Relaxed structures: Cu6Zn

Films of Cu6Zn with (10-11) faces were cut to different thicknesses. Each has the bulk's composition, and bare surfaces. Indices refer to the conventional cell of the ordered crystal (R-3). On the cubic axes of the simpler crystal in which Cu and Zn aren't told apart, (10-11) is of the type {531}. The in-plane lattice was held at the bulk's, and all atoms relaxed.

Cu6Zn (R-3), relaxed in PBEsol:
{"group": "R-3", "cell": {"a": 6.717, "c": 6.22}, "sites": [["Cu", "18f", 0.0466, 0.809, 0.6649], ["Zn", "3a", 0, 0, 0]]}

Cu6Zn (R-3), relaxed in r2SCAN+D3(BJ):
{"group": "R-3", "cell": {"a": 6.689, "c": 6.193}, "sites": [["Cu", "18f", 0.0466, 0.8091, 0.6651], ["Zn", "3a", 0, 0, 0]]}

The (10-11) surface of Cu6Zn (R-3), 4.2 Å film, relaxed in r2SCAN:
7
Lattice="4.414 0 0 -0.7354 4.3523 0 0 0 16.6315" pbc="T T F"
Cu 3.625 3.591 6.672
Cu 2.931 1.255 7.133
Cu 1.446 3.252 7.651
Zn 0.735 0.87 8.316
Cu 3.703 2.84 8.98
Cu 2.953 0.485 9.498
Cu 1.524 2.501 9.959

The (10-11) surface of Cu6Zn (R-3), 4.2 Å film, relaxed in PBEsol:
7
Lattice="4.3976 0 0 -0.7326 4.3362 0 0 0 16.6315" pbc="T T F"
Cu 3.615 3.577 6.674
Cu 2.922 1.25 7.134
Cu 1.442 3.239 7.653
Zn 0.733 0.867 8.316
Cu 3.688 2.831 8.979
Cu 2.941 0.484 9.497
Cu 1.516 2.492 9.957

The (10-11) surface of Cu6Zn (R-3), 4.2 Å film, relaxed in r2SCAN+D3(BJ):
7
Lattice="4.3787 0 0 -0.7295 4.3176 0 0 0 16.6315" pbc="T T F"
Cu 3.618 3.555 6.653
Cu 2.912 1.234 7.119
Cu 1.447 3.219 7.654
Zn 0.729 0.863 8.316
Cu 3.661 2.825 8.978
Cu 2.925 0.493 9.513
Cu 1.49 2.489 9.979

The (10-11) surface of Cu6Zn (R-3), 8.5 Å film, relaxed in r2SCAN:
14
Lattice="4.414 0 0 -0.7354 4.3523 0 0 0 20.8801" pbc="T T F"
Cu 3.67 3.556 6.652
Cu 2.966 1.22 7.142
Cu 1.491 3.228 7.685
Zn 0.772 0.896 8.246
Cu 3.689 2.834 8.937
Cu 2.947 0.478 9.555
Cu 1.475 2.489 10.15
Cu 0.731 0.121 10.73
Cu 3.673 2.132 11.325
Cu 2.195 4.129 11.943
Zn 1.434 1.714 12.634
Cu -0.021 3.734 13.195
Cu 3.654 1.39 13.738
Cu 2.215 3.406 14.228

The (10-11) surface of Cu6Zn (R-3), 8.5 Å film, relaxed in PBEsol:
14
Lattice="4.3976 0 0 -0.7326 4.3362 0 0 0 20.8801" pbc="T T F"
Cu 3.657 3.545 6.663
Cu 2.954 1.216 7.151
Cu 1.485 3.216 7.695
Zn 0.767 0.892 8.256
Cu 3.674 2.824 8.943
Cu 2.935 0.477 9.558
Cu 1.47 2.48 10.151
Cu 0.728 0.12 10.73
Cu 3.66 2.124 11.322
Cu 2.189 4.113 11.937
Zn 1.431 1.708 12.624
Cu -0.02 3.72 13.185
Cu 3.642 1.384 13.729
Cu 2.206 3.392 14.217

The (10-11) surface of Cu6Zn (R-3), 8.5 Å film, relaxed in r2SCAN+D3(BJ):
14
Lattice="4.3787 0 0 -0.7295 4.3176 0 0 0 20.8801" pbc="T T F"
Cu 3.662 3.519 6.646
Cu 2.948 1.199 7.138
Cu 1.491 3.192 7.69
Zn 0.77 0.879 8.255
Cu 3.664 2.808 8.938
Cu 2.926 0.473 9.557
Cu 1.465 2.469 10.151
Cu 0.724 0.121 10.729
Cu 3.641 2.117 11.323
Cu 2.174 4.099 11.942
Zn 1.419 1.71 12.625
Cu -0.032 3.715 13.19
Cu 3.619 1.391 13.743
Cu 2.176 3.388 14.234

The (10-11) surface of Cu6Zn (R-3), 12.7 Å film, relaxed in r2SCAN:
21
Lattice="4.414 0 0 -0.7354 4.3523 0 0 0 25.1288" pbc="T T F"
Cu 3.67 3.573 6.64
Cu 2.967 1.237 7.136
Cu 1.491 3.243 7.667
Zn 0.772 0.907 8.24
Cu 3.693 2.848 8.934
Cu 2.951 0.488 9.551
Cu 1.48 2.497 10.127
Cu 0.739 0.12 10.725
Cu 3.68 2.115 11.332
Cu 2.217 4.106 11.963
Zn 1.471 1.74 12.564
Cu -0.011 3.726 13.166
Cu 3.675 1.365 13.797
Cu 2.203 3.36 14.404
Cu 1.461 0.983 15.001
Cu -0.009 2.992 15.577
Cu 3.662 0.632 16.195
Zn 2.169 2.573 16.888
Cu 1.45 0.237 17.462
Cu -0.026 2.243 17.993
Cu 2.95 4.259 18.489

The (10-11) surface of Cu6Zn (R-3), 12.7 Å film, relaxed in PBEsol:
21
Lattice="4.3976 0 0 -0.7326 4.3362 0 0 0 25.1288" pbc="T T F"
Cu 3.668 3.545 6.655
Cu 2.966 1.218 7.148
Cu 1.496 3.217 7.681
Zn 0.778 0.89 8.255
Cu 3.687 2.824 8.944
Cu 2.947 0.475 9.559
Cu 1.481 2.479 10.133
Cu 0.742 0.111 10.73
Cu 3.671 2.102 11.335
Cu 2.21 4.088 11.965
Zn 1.465 1.734 12.564
Cu -0.012 3.715 13.164
Cu 3.658 1.365 13.794
Cu 2.189 3.356 14.399
Cu 1.449 0.988 14.996
Cu -0.017 2.992 15.569
Cu 3.641 0.643 16.184
Zn 2.153 2.578 16.874
Cu 1.435 0.25 17.447
Cu -0.035 2.249 17.981
Cu 2.928 4.258 18.474

The (10-11) surface of Cu6Zn (R-3), 12.7 Å film, relaxed in r2SCAN+D3(BJ):
21
Lattice="4.3787 0 0 -0.7295 4.3176 0 0 0 25.1288" pbc="T T F"
Cu 3.665 3.531 6.646
Cu 2.954 1.212 7.144
Cu 1.496 3.203 7.685
Zn 0.774 0.887 8.262
Cu 3.672 2.818 8.947
Cu 2.933 0.478 9.565
Cu 1.474 2.472 10.14
Cu 0.737 0.115 10.735
Cu 3.653 2.096 11.339
Cu 2.2 4.072 11.967
Zn 1.459 1.726 12.564
Cu -0.011 3.698 13.162
Cu 3.643 1.356 13.79
Cu 2.181 3.337 14.393
Cu 1.444 0.98 14.988
Cu -0.016 2.974 15.564
Cu 3.625 0.635 16.182
Zn 2.144 2.565 16.867
Cu 1.422 0.25 17.443
Cu -0.036 2.24 17.985
Cu 2.903 4.239 18.483
